Relaxed structures: P3121 BaZnO2(01-12) on F-43m GaSb(100)

1 cell of BaZnO2(01-12) on 4 of GaSb(100), with [2-1-10] along [001]; the film is strained by +4.2% and +0.4% in the plane and −2.1% along its normal. The learned potential PET-MAD placed the film on the substrate, for up to three pairs of terminations. DFT then relaxed up to 6 Å on each side of the interface, with the rest of the substrate held and the rest of the film rigid, and the same atoms of each slab alone.

The interface (21 Ba, 32 Ga, 42 O, 32 Sb and 21 Zn atoms), relaxed in r2SCAN+rVV10:
148
Lattice="4.3202 4.3202 0 -8.6404 8.6404 0 0 0 56" pbc="T T F"
Ga -4.312 4.32 7.047
Ga -8.632 8.64 7.047
Sb -1.821 4.32 7.163
Sb 1.836 4.323 7.167
Sb -6.141 8.64 7.163
Sb -2.484 8.643 7.167
Ga -2.161 2.16 8.772
Ga 2.159 2.159 8.77
Ga -6.481 6.48 8.772
Ga -2.162 6.48 8.77
Sb 0 2.151 10.344
Sb -4.32 6.472 10.344
Sb -0.001 6.491 10.343
Sb -4.321 10.811 10.343
Ga 0 0 11.863
Ga -4.32 4.32 11.863
Ga 0 4.32 11.863
Ga -4.32 8.64 11.863
Sb -2.16 4.32 13.39
Sb 2.16 4.32 13.39
Sb -6.48 8.64 13.39
Sb -2.16 8.64 13.39
Ga -2.16 2.16 14.917
Ga 2.16 2.16 14.917
Ga -6.48 6.48 14.917
Ga -2.16 6.48 14.917
Sb 0 2.16 16.445
Sb -4.32 6.48 16.445
Sb 0 6.48 16.445
Sb -4.32 10.8 16.445
Ga 0 0 17.972
Ga -4.32 4.32 17.972
Ga 0 4.32 17.972
Ga -4.32 8.64 17.972
Sb -2.16 4.32 19.5
Sb 2.16 4.32 19.5
Sb -6.48 8.64 19.5
Sb -2.16 8.64 19.5
Ga -2.16 2.16 21.027
Ga 2.16 2.16 21.027
Ga -6.48 6.48 21.027
Ga -2.16 6.48 21.027
Sb 0 2.16 22.555
Sb -4.32 6.48 22.555
Sb 0 6.48 22.555
Sb -4.32 10.8 22.555
Ga 0 0 24.082
Ga -4.32 4.32 24.082
Ga 0 4.32 24.082
Ga -4.32 8.64 24.082
Sb 2.156 4.302 25.534
Sb -2.171 4.423 25.579
Sb -6.452 8.566 25.633
Sb -2.179 8.651 25.681
Ga -2.191 2.202 26.932
Ga -6.445 10.78 27.048
Ga -2.179 6.505 27.257
Ga -2.17 10.777 27.312
Sb -0.054 1.857 28.406
Sb 0.108 6.643 28.622
Sb -4.449 11.066 28.777
Sb -4.308 6.349 28.949
Ga 0.537 4.175 29.282
Ga -4.733 8.782 30.078
O 1.46 3.963 30.935
O -6.38 9.112 31.097
Zn -5.987 11 31.154
Zn -3.056 6.796 31.498
Ba -0.429 0.901 31.618
O -3.569 8.637 31.596
Ba -2.294 10.877 31.709
O -1.289 6.242 31.81
Ba 0.698 7.914 31.752
Zn -0.062 4.749 31.996
O -1.119 3.233 32.583
O -4.962 11.405 32.751
O -4.154 5.838 32.949
O 0.908 5.627 33.56
Ba -4.468 8.867 34.131
Zn -1.827 2.247 34.154
O -6.54 7.218 34.281
Ba 1.357 3.158 34.401
Ba -1.689 5.895 34.401
Zn -4.056 12.128 34.381
O -0.248 1.022 34.481
Zn -5.234 5.704 34.574
O -1.907 8.482 35.206
O -1.736 3.488 35.617
O -4.908 10.987 35.803
O -4.223 6.493 36.157
Zn -2.682 7.466 36.827
O 1.223 3.729 36.974
Ba -0.956 1.042 37.051
Ba -3.864 3.968 37.088
Zn -0.621 4.301 37.069
Ba -2.476 11.074 37.063
O -1.172 6.154 37.181
Zn -6.093 10.859 37.307
O -7.041 9.301 37.965
O -2.556 8.681 38.311
O -1.437 3.196 38.541
O -5.072 11.663 38.895
Zn -7.852 8.316 39.565
O -3.947 4.579 39.712
Ba 0.994 3.283 39.801
Ba -1.806 6.212 39.789
Ba -4.714 9.137 39.826
Zn -1.47 9.471 39.807
O -6.342 7.003 39.919
Zn -2.622 3.068 40.045
O 0.75 5.83 40.703
O -7.726 9.531 41.049
O -2.287 8.366 41.279
O -1.602 3.872 41.633
Zn -0.061 4.845 42.303
O -4.796 9.749 42.45
Ba -6.975 7.062 42.527
Ba 0.145 8.453 42.539
Zn -6.64 10.321 42.545
Ba -1.243 1.346 42.564
O 1.449 3.533 42.657
Zn -3.472 8.238 42.783
O -4.42 6.68 43.441
O 0.065 6.06 43.787
O -7.431 9.255 44.002
O -2.45 9.025 44.339
Zn -5.26 5.666 45.058
Ba -2.112 6.448 45.093
O -1.302 1.96 45.193
Ba 0.957 3.536 45.328
O -3.747 4.334 45.306
Zn 1.187 6.817 45.296
Ba -5.09 9.321 45.255
Zn -0.001 0.459 45.481
O -5.113 11.758 45.9
O -5.192 6.649 46.711
O 0.41 5.842 46.909
O 1.038 1.24 47.084
O -2.172 6.985 47.709
Zn -3.863 7.727 47.713
Zn -1.085 5.315 47.911
Ba -0.03 8.59 47.86
O -4.592 9.393 47.923
Zn -6.177 10.684 48.029
Ba -3.24 11.625 48.012
Ba 2.835 5.804 48.144
O -2.012 3.918 48.544
O 3.101 3.48 48.946

The strained slab of P3121 BaZnO2(01-12) alone (21 Ba, 42 O and 21 Zn atoms), relaxed in r2SCAN+rVV10:
84
Lattice="4.3202 4.3202 0 -8.6404 8.6404 0 0 0 32" pbc="T T F"
O 1.187 5.414 6.857
O -7.023 8.923 7.246
Ba -0.815 0.832 7.685
Zn -0.237 4.78 7.807
Ba 0.692 7.72 7.784
O -1.536 6.366 7.881
Zn -5.635 9.869 7.885
Ba -2.343 10.912 7.949
Zn -3.202 7.101 8.073
O -3.966 8.784 8.094
O -1.075 3.345 8.717
O -5.114 11.36 8.896
O -4.278 5.774 9.083
O 0.815 5.812 9.864
Zn -1.862 2.308 10.326
Ba 1.233 3.253 10.495
Ba -1.636 5.864 10.548
O -6.609 7.196 10.493
Zn -4.131 12.128 10.511
O -0.357 1.003 10.621
Zn -5.265 5.683 10.742
Ba -4.478 8.831 10.707
O -1.911 8.489 11.445
O -1.686 3.528 11.796
O -4.914 11.002 11.997
O -4.229 6.508 12.351
Zn -2.688 7.481 13.021
Ba -0.963 1.057 13.245
O 1.217 3.744 13.167
Ba -3.871 3.983 13.282
Zn -0.627 4.316 13.263
Ba -2.483 11.089 13.256
O -1.178 6.169 13.375
Zn -6.099 10.874 13.501
O -7.047 9.316 14.159
O -2.562 8.696 14.505
O -1.443 3.211 14.735
O -5.079 11.678 15.088
Zn -7.858 8.331 15.758
O -3.953 4.594 15.905
Ba 0.988 3.298 15.994
Ba -1.812 6.227 15.983
Ba -4.72 9.152 16.02
Zn -1.476 9.486 16.001
O -6.348 7.019 16.113
Zn -2.629 3.083 16.239
O 0.744 5.845 16.897
O -7.732 9.546 17.243
O -2.293 8.381 17.473
O -1.608 3.887 17.826
Zn -0.067 4.86 18.497
O -4.802 9.764 18.643
Ba -6.982 7.077 18.721
Ba 0.139 8.468 18.732
Zn -6.646 10.336 18.739
Ba -1.249 1.361 18.758
O 1.443 3.548 18.851
Zn -3.478 8.253 18.977
O -4.426 6.695 19.635
O 0.059 6.075 19.981
O -7.438 9.27 20.195
O -2.457 9.04 20.532
Zn -5.266 5.681 21.252
Ba -2.118 6.463 21.286
O -1.308 1.975 21.387
Ba -5.097 9.336 21.449
Ba 0.951 3.551 21.522
O -3.753 4.349 21.5
Zn 1.181 6.832 21.489
Zn -0.007 0.473 21.675
O -5.119 11.773 22.094
O -5.199 6.664 22.904
O 0.404 5.857 23.103
O 1.032 1.255 23.278
O -2.179 7 23.902
Zn -3.87 7.742 23.907
Zn -1.091 5.33 24.105
Ba -0.036 8.605 24.053
O -4.598 9.409 24.116
Zn -6.184 10.699 24.223
Ba -3.246 11.639 24.206
Ba -1.491 1.498 24.337
O -2.018 3.933 24.737
O 3.095 3.495 25.14

The interface (21 Ba, 32 Ga, 42 O, 32 Sb and 21 Zn atoms), relaxed in r2SCAN+rVV10:
148
Lattice="4.3202 4.3202 0 -8.6404 8.6404 0 0 0 57.6" pbc="T T F"
Sb 2.071 4.321 6.902
Sb -2.249 8.641 6.902
Ga 2.164 2.728 8.887
Ga 2.168 5.904 8.889
Ga -2.156 7.048 8.887
Ga -2.153 10.225 8.889
Sb 0.003 2.159 10.31
Sb -4.317 6.479 10.31
Sb 0.004 6.491 10.306
Sb -4.316 10.811 10.306
Ga -4.298 4.324 11.862
Ga -0.023 4.326 11.851
Ga -8.618 8.645 11.862
Ga -4.343 8.646 11.851
Sb -2.16 4.32 13.391
Sb 2.16 4.32 13.391
Sb -6.48 8.64 13.391
Sb -2.16 8.64 13.391
Ga -2.16 2.16 14.918
Ga 2.16 2.16 14.918
Ga -6.48 6.48 14.918
Ga -2.16 6.48 14.918
Sb 0 2.16 16.445
Sb -4.32 6.48 16.445
Sb 0 6.48 16.445
Sb -4.32 10.8 16.445
Ga 0 0 17.973
Ga -4.32 4.32 17.973
Ga 0 4.32 17.973
Ga -4.32 8.64 17.973
Sb -2.16 4.32 19.5
Sb 2.16 4.32 19.5
Sb -6.48 8.64 19.5
Sb -2.16 8.64 19.5
Ga -2.16 2.16 21.028
Ga 2.16 2.16 21.028
Ga -6.48 6.48 21.028
Ga -2.16 6.48 21.028
Sb 0 2.16 22.555
Sb -4.32 6.48 22.555
Sb 0 6.48 22.555
Sb -4.32 10.8 22.555
Ga 0 0 24.083
Ga -4.32 4.32 24.083
Ga 0 4.32 24.083
Ga -4.32 8.64 24.083
Sb -2.16 4.32 25.61
Sb 2.16 4.32 25.61
Sb -6.48 8.64 25.61
Sb -2.16 8.64 25.61
Ga -2.12 6.427 27.143
Ga -6.466 6.524 27.074
Ga 2.112 6.478 27.183
Ga -6.416 10.805 27.16
Sb 0.015 2.054 28.644
Sb -4.33 6.518 28.644
Sb -4.203 10.922 28.66
Sb -0.06 6.3 28.812
Ga -0.878 8.587 29.948
Ga -3.53 8.762 30.046
Ga -0.051 0.056 30.412
Ga -0.357 3.941 30.42
Sb -2.865 4.752 31.233
Sb -5.962 8.544 31.242
O 0.498 3.717 32.035
Ba 1.529 5.839 33.106
O -6.135 9.706 33.075
Zn 0.917 2.286 33.224
O -3.061 4.048 33.298
Zn -5.263 7.608 33.45
Ba -4.428 11.7 33.434
Zn -2.365 5.868 33.456
Ba -1.342 8.776 33.53
O -3.479 7.377 33.992
O -0.353 1.292 34.289
O -0.782 6.079 34.445
O -6.555 6.971 34.769
O 1.935 3.398 34.937
Zn 2.857 4.891 35.831
Ba -0.62 3.752 35.924
Ba -6.547 9.511 35.998
Zn -0.195 7.005 36.082
O -0.863 8.841 36.096
O 1.631 6.412 36.246
Zn -2.387 10.155 36.328
Ba -3.587 6.647 36.38
O -3.97 9.284 36.983
O -0.2 0.688 37.295
O -1.392 6.188 37.541
O -5.886 6.873 37.895
Zn -4.913 8.414 38.565
O -0.009 3.679 38.711
Zn 0.563 1.835 38.807
Ba 1.624 5.82 38.789
Ba -1.305 8.62 38.8
Ba -4.091 11.552 38.826
O -6.225 9.924 38.919
Zn -1.52 5.003 39.045
O -3.078 4.055 39.703
O -3.698 8.54 40.049
O -0.542 1.019 40.279
O -0.716 6.024 40.633
Zn 0.257 7.565 41.303
O -3.48 11.47 41.45
Ba -0.455 3.45 41.539
Ba -6.167 9.29 41.527
Zn -2.908 9.626 41.545
Ba -3.242 6.382 41.564
O -1.055 9.075 41.657
Zn 3.65 4.154 41.783
O 2.092 3.206 42.441
O -2.848 3.37 42.787
O -4.013 8.81 43.017
O 0.133 0.854 43.371
Zn 1.106 2.395 44.041
O -2.63 6.3 44.188
Zn -2.058 4.456 44.283
Ba 1.928 5.533 44.302
Ba -0.997 8.441 44.265
Ba -3.926 11.241 44.277
O -0.206 3.905 44.395
Zn -4.141 7.624 44.521
O -5.699 6.676 45.179
O 2.322 2.521 45.525
O -3.124 3.665 45.739
O -3.354 8.646 46.076
Ba -5.931 8.984 46.83
Zn -2.393 10.156 46.796
O 2.542 5.474 46.931
Zn 3.079 3.643 47.033
Ba -3.058 6.006 46.993
O -3.724 11.67 47.044
Ba -0.202 3.413 47.066
Zn 1.04 6.775 47.219
O -0.621 5.984 47.638
O -5.73 5.904 48.449
O 2.104 2.866 48.647
O -2.499 3.494 48.822
O -5.394 8.924 49.447
Zn -4.652 7.233 49.451
Zn -7.064 10.011 49.649
Ba -3.789 11.066 49.598
O -2.986 6.504 49.661
Zn -1.695 4.919 49.767
Ba -0.755 7.856 49.75
Ba 2.065 5.291 49.882
O 0.179 0.444 50.282
O -0.259 5.557 50.684
